Relaxed structures: Zn0.4375Cd0.5625Se/Zn0.125Cd0.0625Mg0.8125S0.875Se0.125 on InP(001)

Each layer is strained to the substrate's lattice, and an alloy is one quasirandom cell.

Bulk Zn0.125Cd0.0625Mg0.8125S0.875Se0.125, strained in its (001) plane (1 Cd, 13 Mg, 14 S, 2 Se and 2 Zn atoms), relaxed in r2SCAN+rVV10:
32
Lattice="8.3226 0 0 0 8.3226 0 0 0 10.6344" pbc="T T T"
Mg 4.223 0.054 0.646
Cd 8.274 8.314 0.632
Mg 8.321 4.167 0.702
Mg 4.162 4.11 0.751
S 6.189 0.011 2.085
S 2.061 4.215 2.089
S 6.26 4.152 2.065
Se 2.129 8.271 2.099
Mg 2.065 2.137 3.426
Mg 6.248 2.078 3.399
Zn 2.071 6.191 3.419
Mg 6.241 6.246 3.377
S 8.316 2.023 4.72
S 4.161 2.09 4.69
S 4.103 6.231 4.65
S 0.054 6.298 4.678
Mg 0.012 4.161 5.954
Mg 4.145 4.167 5.973
Zn 0.026 8.32 5.954
Mg 4.142 8.317 5.965
S 6.314 0.005 7.207
S 6.249 4.154 7.23
S 2.012 0.014 7.253
S 2.07 4.147 7.275
Mg 6.313 6.239 8.51
Mg 2.074 2.081 8.608
Mg 6.256 2.085 8.567
Mg 2.017 6.243 8.552
S 4.174 2.1 9.931
S 8.314 2.156 9.917
Se 4.181 6.224 9.918
S 8.309 6.164 9.905

A superlattice of the two layers (16 Cd, 19 Mg, 21 S, 27 Se and 13 Zn atoms), relaxed in r2SCAN:
96
Lattice="8.3226 0 0 0 8.3226 0 0 0 33.7959" pbc="T T T"
Zn 0.037 8.315 0.621
Cd 4.105 8.314 0.626
Zn 0.027 4.145 0.688
Cd 4.125 4.152 0.758
Se 6.344 8.293 2.015
Se 6.37 4.169 2.123
Se 1.961 0.089 2.151
Se 1.939 4.058 2.231
Zn 2.003 2.043 3.643
Cd 6.29 2.029 3.658
Cd 2.021 6.266 3.681
Cd 6.308 6.275 3.694
Se 4.03 2.068 5.037
Se 0.111 1.951 5.204
Se 4.161 6.237 5.208
Se 0.005 6.355 5.368
Cd 0.031 4.103 6.721
Cd 4.098 4.096 6.74
Zn 0.034 0.042 6.757
Cd 4.106 0.049 6.75
Se 6.352 0.125 8.162
Se 1.949 0.003 8.292
Se 6.243 4.045 8.273
Se 2.048 4.16 8.4
Zn 2.011 2.053 9.683
Zn 6.318 2.054 9.678
Zn 2.005 6.273 9.689
Cd 6.32 6.279 9.681
Se 4.162 2.03 10.884
Se 4.045 6.282 11.018
Se 0.006 2.068 11.138
Se 0.122 6.256 11.269
Cd 4.097 4.108 12.482
Zn 0.036 0.044 12.587
Cd 4.108 0.049 12.601
Zn 0.04 4.12 12.551
Se 6.322 4.147 13.89
Se 6.347 0.021 13.982
Se 1.962 0.137 14.127
Se 1.983 4.034 14.06
Cd 2.061 6.227 15.535
Cd 6.267 6.208 15.51
Zn 2.048 2.111 15.596
Cd 6.257 2.124 15.573
Se 4.051 2.125 17.048
Se 0.098 2.189 17.082
Se 4.177 6.214 17.105
Se 8.312 6.163 17.14
Mg 4.207 0.012 18.497
Cd 8.297 0.027 18.575
Mg 4.139 4.17 18.63
Mg 0.025 4.171 18.696
S 6.164 0.019 19.958
S 2.093 4.221 20.035
S 6.234 4.151 19.958
Se 2.165 8.27 20.019
Mg 2.096 2.132 21.348
Mg 6.233 2.075 21.287
Zn 2.096 6.202 21.348
Mg 6.244 6.257 21.26
S 8.315 2.031 22.587
S 4.178 2.093 22.61
S 4.132 6.231 22.562
S 0.051 6.297 22.564
Zn 0.024 0.006 23.829
Mg 0.017 4.16 23.84
Mg 4.158 4.173 23.881
Mg 4.149 8.313 23.86
S 2.015 0.018 25.122
S 6.317 0.01 25.087
S 6.26 4.153 25.12
S 2.076 4.144 25.156
Mg 6.252 2.083 26.444
Mg 2.022 6.25 26.412
Mg 6.31 6.245 26.379
Mg 2.08 2.075 26.484
S 8.313 6.173 27.744
S 4.177 2.083 27.813
S 8.314 2.153 27.766
Se 4.181 6.246 27.785
Cd 8.274 8.313 29.113
Mg 4.228 0.049 29.195
Mg 4.17 4.12 29.227
Mg 8.32 4.177 29.154
S 2.049 4.205 30.516
S 6.279 4.158 30.514
Se 2.103 8.27 30.612
S 6.219 8.317 30.609
Mg 6.293 2.103 31.858
Mg 2.032 2.168 31.889
Zn 2.045 6.145 31.873
Mg 6.285 6.208 31.875
S 4.166 2.119 33.043
S 4.094 6.186 33.036
S 0 2.096 33.247
S 0.085 6.203 33.22
